Relaxed structures from a DFT study of a Si dangling bond (backed by three Si, a centre of the Pb family) near the interface of HfO2/SiO2 on Si(110)

They can include metastable forms and reference structures, such as a clean host or a free molecule. Learned potentials proposed many of the starting structures, and made any amorphous part.

A reaction's end (H5Hf34O130Si122, net moment 1 μB), relaxed in HSE06:
291
Lattice="10.8885 0 0 0 11.549 0 -0.6497 0.8591 35.8661" pbc="T T T"
Si 2.408 5.842 0.179
Si 2.555 9.847 0.249
Si 8.03 5.984 0.296
Si 1.184 7.895 0.325
Si 6.724 7.959 0.266
Si 7.913 10.025 0.336
Si 6.774 3.947 0.365
Si 6.509 0.368 0.52
Si 8.117 2.034 0.525
Si 2.599 2.123 0.475
Si 1.121 3.927 0.544
Si 1.245 0.211 0.564
Si 3.938 5.947 2.083
Si 5.316 7.891 2.184
Si 3.899 9.782 2.222
Si 5.362 4.051 2.282
Si 9.35 5.964 2.283
Si 10.733 7.901 2.288
Si 9.342 9.839 2.264
Si 5.19 0.189 2.394
Si 9.452 2.082 2.423
Si 3.942 2.162 2.383
Si 10.707 4.04 2.449
Si 10.78 0.154 2.454
Si 2.604 5.969 4.111
Si 6.653 0.167 4.229
Si 6.674 4.053 4.231
Si 8.02 5.978 4.213
Si 1.202 7.873 4.208
Si 6.631 7.875 4.157
Si 2.58 9.776 4.197
Si 8.007 9.79 4.202
Si 1.261 0.167 4.306
Si 2.554 2.141 4.272
Si 7.997 2.101 4.256
Si 1.22 4.072 4.306
Si 5.292 0.179 6.13
Si 5.301 4.042 6.137
Si 3.933 5.959 6.085
Si 9.372 5.968 6.14
Si 5.294 7.873 6.089
Si 10.753 7.873 6.146
Si 3.948 9.793 6.123
Si 9.374 9.79 6.132
Si 10.733 0.174 6.158
Si 3.949 2.117 6.156
Si 9.38 2.112 6.173
Si 10.736 4.049 6.216
Si 7.999 5.962 8.042
Si 6.623 7.869 8.019
Si 7.99 9.787 8.046
Si 1.245 11.727 8.021
Si 6.647 11.732 8.039
Si 2.593 2.111 8.078
Si 8.013 2.111 8.098
Si 1.231 4.032 8.128
Si 6.647 4.031 8.068
Si 2.6 5.943 8.053
Si 1.247 7.873 8.053
Si 2.595 9.801 8.062
Si 9.416 5.963 9.911
Si 5.254 7.868 9.935
Si 9.394 9.785 9.934
Si -0.171 11.712 9.856
Si 5.288 11.732 9.947
Si 3.906 2.113 10.035
Si 9.429 2.113 9.996
Si 5.308 4.006 10.009
Si 3.923 5.914 10.026
Si -0.119 7.88 9.957
Si 3.924 9.812 10.024
Si -0.137 4.055 10.055
Si 6.737 7.864 11.736
Si 6.815 3.973 11.836
Si 8.068 5.949 11.796
Si 1.124 11.719 11.752
Si 6.763 11.724 11.756
Si 2.389 2.138 11.865
Si 1.253 7.859 11.872
Si 8.093 9.779 11.886
Si 8.13 2.046 11.953
Si 2.548 5.927 11.98
Si 2.533 9.838 11.964
Si 1.042 4.048 12.116
Si 5.227 0.419 13.469
Si 5.326 3.996 13.583
Si 5.425 8 13.624
Si 4.141 9.922 13.712
Si -0.154 11.702 13.686
Si 3.639 2.344 13.779
Si 4.107 6.016 13.76
Si 9.277 5.979 13.784
Si -0.08 7.765 13.771
Si 9.493 9.673 13.822
Si 9.212 1.893 14.096
Si 10.444 3.982 14.134
H 3.643 0.924 14.391
H 5.888 0.85 14.706
O 1.185 11.864 14.68
H 8.299 6.188 14.887
O 6.361 8.32 14.934
O 3.111 3.083 15.185
O 5.586 3.975 15.249
O 0.819 7.765 15.178
O 3.597 5.688 15.321
O 8.733 9.348 15.254
O 3.908 9.755 15.343
O 8.234 1.49 15.388
O 0.226 4.237 15.647
Si 4.076 4.217 15.891
Si 7.253 9.249 15.902
O 6.815 10.814 16.04
Si 1.218 11.51 16.241
O 0.415 10.116 16.362
Si 0.929 8.595 16.548
Si 7.591 0.589 16.601
Si 3.449 9.915 16.861
O 2.671 11.337 16.907
O 0.472 1.104 17.038
O 2.438 8.667 17.122
Si -0.149 4.5 17.184
O 9.384 5.379 17.345
O 7.159 8.539 17.334
O 6.517 1.42 17.512
O 4.04 4.075 17.473
O 8.749 11.63 17.617
O -0.017 8.005 17.687
O 10.408 3.158 18.012
O 1.035 5.251 17.998
O 4.506 9.933 18.085
Si 0.464 1.927 18.4
O 7.036 5.906 18.622
Si 8.624 5.767 18.693
O 1.923 2.313 19
Si 6.502 1.816 19.093
O 8.968 7.346 19.127
Hf 6.838 7.953 19.158
Si 10.471 8.006 19.227
O 7.288 3.183 19.326
Hf 3.633 3.739 19.359
Hf 9.104 11.142 19.478
O -0.129 1.028 19.645
Si 1.218 5.542 19.603
Si 4.213 9.5 19.641
O 4.995 2.074 19.736
O 4.762 7.925 19.656
O 2.8 5.583 19.852
O 7.705 9.633 19.874
O 7.253 0.629 19.955
O 0.55 6.976 19.999
O 10.364 9.448 19.951
O 8.974 5.006 20.078
O 2.723 9.81 20.123
O 0.547 4.361 20.47
O 5 4.798 20.507
Hf 6.977 4.565 20.714
O 5.224 10.146 20.717
O 6.685 6.737 20.998
Hf 1.597 1.468 21.067
O 2.983 2.954 21.135
Hf 4.475 6.66 21.413
O 9.021 11.296 21.519
Hf 6.904 10.774 21.589
O 3.161 12.037 21.789
Hf 10.075 4.675 21.919
Hf 4.579 2.107 21.972
O 3.079 7.981 22.022
O 0.709 11.208 21.98
O 6.377 3.07 22.051
O 9.527 7.464 22.093
Hf 2.474 10.006 22.136
Hf 9.979 9.446 22.223
O 8.056 5.041 22.508
O 7.776 9.223 22.589
O 5.646 12.014 22.622
O 9.434 2.897 22.7
O 0.999 2.162 22.819
O 3.388 5.592 22.789
Hf 7.717 7.136 22.801
O 0.934 8.791 22.934
O 0.504 5.564 22.976
O 5.592 7.406 23.095
Hf 10.124 0.89 23.234
Hf 1.769 6.987 23.445
O 3.748 2.897 23.714
Hf 7.56 2.912 23.745
O 3.771 10.026 23.756
O 8.218 0.987 23.873
O 9.78 10.503 23.884
O 5.965 4.686 24.446
Hf 4 4.845 24.523
Hf 4.863 8.495 24.616
O 6.266 10.127 24.629
Hf 4.954 11.681 24.572
Hf 1.899 2.301 24.73
O 8.319 6.718 24.743
O 6.041 1.872 24.802
O 3.319 7.118 24.829
O 0.185 1.158 25.004
O 3.118 0.782 25.251
O 2.078 4.281 25.26
O 0.679 6.804 25.354
Hf 8.262 10.535 25.404
O 7.936 3.522 25.643
Hf 7.134 5.447 26.007
O 5.85 7.087 25.993
O 9.669 9.194 25.979
Hf 9.786 7.322 26.108
O 8.891 12.018 26.463
O 3.884 5.414 26.647
O 4.489 9.229 26.59
O 5.233 11.806 26.631
Hf 6.433 2.347 26.743
Hf 1.744 5.678 26.797
O 1.593 2.055 26.88
Hf -0.105 12.074 27.044
O 7.349 9.864 27.078
O 4.401 2.564 27.209
O 8.574 6.133 27.319
Hf 3.24 0.804 27.407
O 6.222 4.275 27.406
O 1.726 10.838 27.37
Hf 4.445 7.338 27.455
O 0.137 4.68 27.568
O 2.433 7.542 27.601
Hf 5.697 10.209 27.909
O -0.139 7.423 27.973
Hf 1.11 9.041 28.267
Hf 4.391 4.19 28.424
O 6.834 1.617 28.503
O -0.431 1.764 28.474
O 2.451 4.558 28.466
O -0.502 10.457 28.481
Hf 1.03 3.052 28.696
O 5.328 8.506 28.93
Hf 9.761 5.681 28.975
O 4.893 6.068 29.026
O 4.277 11.439 29.009
O 2.624 1.837 29.261
O 8.251 4.627 29.728
O 8.057 11.296 29.686
Si 9.525 10.653 29.849
Si 7.314 1.157 29.962
O 0.186 4.347 30.129
O 1.741 8.957 30.069
O 4.675 3.299 30.321
O 9.25 9.192 30.379
Hf 4.099 1.143 30.584
O 8.33 2.199 30.63
O 9.72 6.751 30.638
Hf 5.355 7.231 30.631
O 6.024 0.911 30.893
O -0.446 11.502 30.866
O 7.217 7.585 31.021
Si 8.169 3.748 31.07
Si 8.78 7.913 31.214
O 3.987 8.399 31.379
Si 2.395 8.49 31.49
O 0.429 2.325 31.639
Si 0.049 3.905 31.7
Si 5.191 4.052 31.716
O 4.838 5.6 31.701
O 6.787 3.907 31.879
O 1.795 7.046 31.911
Si -0.209 0.906 32.129
O 9.388 4.088 32.106
O 3.302 11.778 32.124
O 1.105 4.664 32.654
O 1.99 9.52 32.652
O 4.431 3.117 32.824
O 8.976 8.308 32.77
O 9.296 1.109 32.934
Si 2.288 11.029 33.135
O 0.876 11.8 33.11
Si 1.294 6.197 33.177
O -0.172 6.618 33.673
Si 9.583 7.665 34.095
Si 8.975 1.141 34.508
Si 4.37 3.06 34.452
O 2.279 6.405 34.469
O 2.752 10.925 34.696
O 8.161 2.482 34.932
O 2.83 3.062 34.94
O 8.434 6.867 34.902
H 5.176 8.785 34.939
O 8.185 11.323 34.896
O 5.054 1.691 34.998
O 5.131 4.405 34.963
O -0.626 8.818 35.006
O -0.5 1.234 35.241
H -0.474 4.611 35.274
